Relaxed structures: P-4m2 HgCdTe2(001) [zincblende (100)] on P-3m1 SnSe2(0001)

6 cells of HgCdTe2(001) on 10 of SnSe2(0001), with [1-10] along [1-100]; the film is strained by +1.9% and −1.9% in the plane and +0.1% along its normal. The learned potential PET-MAD placed the film on the substrate, for up to three pairs of terminations. DFT then relaxed up to 6 Å on each side of the interface, with the rest of the substrate held and the rest of the film rigid, and the same atoms of each slab alone.

The strained slab of P-4m2 HgCdTe2(001) [zincblende (100)] alone (24 Cd, 24 Hg and 48 Te atoms), relaxed in r2SCAN+rVV10:
96
Lattice="0 6.6416 0 -19.1725 0 0 0 0 38.4" pbc="T T F"
Hg -15.989 2.179 7.542
Hg -9.598 2.178 7.542
Hg -3.208 2.179 7.542
Te -14.151 0.296 7.66
Te -7.759 0.296 7.66
Te -1.369 0.297 7.66
Te -17.826 4.064 7.662
Te -11.434 4.063 7.663
Te -5.044 4.064 7.663
Cd -15.986 5.5 9.339
Cd -9.595 5.5 9.339
Cd -3.204 5.5 9.339
Cd -12.792 2.178 9.364
Cd -6.401 2.178 9.364
Cd -0.011 2.179 9.364
Te -17.569 0.525 10.997
Te -11.178 0.525 10.997
Te -4.787 0.525 10.997
Te -14.404 3.834 10.998
Te -8.013 3.834 10.998
Te -1.622 3.834 10.998
Hg -15.988 2.181 12.634
Hg -9.597 2.181 12.634
Hg -3.206 2.181 12.634
Hg -12.792 5.502 12.634
Hg -6.401 5.502 12.634
Hg -0.011 5.502 12.634
Te -14.39 0.521 14.282
Te -7.999 0.521 14.282
Te -1.608 0.521 14.282
Te -17.585 3.842 14.282
Te -11.195 3.842 14.282
Te -4.804 3.842 14.282
Cd -12.792 2.181 15.916
Cd -6.401 2.181 15.916
Cd -0.011 2.181 15.916
Cd -15.988 5.502 15.916
Cd -9.597 5.502 15.916
Cd -3.206 5.502 15.916
Te -17.585 0.521 17.55
Te -11.195 0.521 17.55
Te -4.804 0.521 17.55
Te -14.39 3.842 17.55
Te -7.999 3.842 17.55
Te -1.608 3.842 17.55
Hg -15.988 2.181 19.198
Hg -9.597 2.181 19.198
Hg -3.206 2.181 19.198
Hg -12.792 5.502 19.198
Hg -6.401 5.502 19.198
Hg -0.011 5.502 19.198
Te -14.39 0.521 20.846
Te -7.999 0.521 20.846
Te -1.608 0.521 20.846
Te -17.585 3.842 20.846
Te -11.195 3.842 20.846
Te -4.804 3.842 20.846
Cd -12.792 2.181 22.48
Cd -6.401 2.181 22.48
Cd -0.011 2.181 22.48
Cd -15.988 5.502 22.48
Cd -9.597 5.502 22.48
Cd -3.206 5.502 22.48
Te -17.585 0.521 24.114
Te -11.195 0.521 24.114
Te -4.804 0.521 24.114
Te -14.39 3.842 24.114
Te -7.999 3.842 24.114
Te -1.608 3.842 24.114
Hg -15.988 2.181 25.762
Hg -9.597 2.181 25.762
Hg -3.206 2.181 25.762
Hg -12.792 5.502 25.762
Hg -6.401 5.502 25.762
Hg -0.011 5.502 25.762
Te -14.379 0.517 27.405
Te -7.988 0.517 27.405
Te -1.597 0.517 27.405
Te -17.605 3.843 27.407
Te -11.214 3.843 27.407
Te -4.824 3.843 27.407
Cd -16 5.508 29.027
Cd -9.609 5.508 29.027
Cd -3.218 5.508 29.027
Cd -12.805 2.188 29.06
Cd -6.414 2.188 29.06
Cd -0.023 2.188 29.06
Te -17.349 0.752 30.737
Te -10.958 0.752 30.737
Te -4.567 0.752 30.737
Te -14.64 3.631 30.742
Te -8.249 3.631 30.742
Te -1.859 3.631 30.742
Hg -12.797 5.511 30.856
Hg -6.406 5.511 30.856
Hg -0.015 5.511 30.856
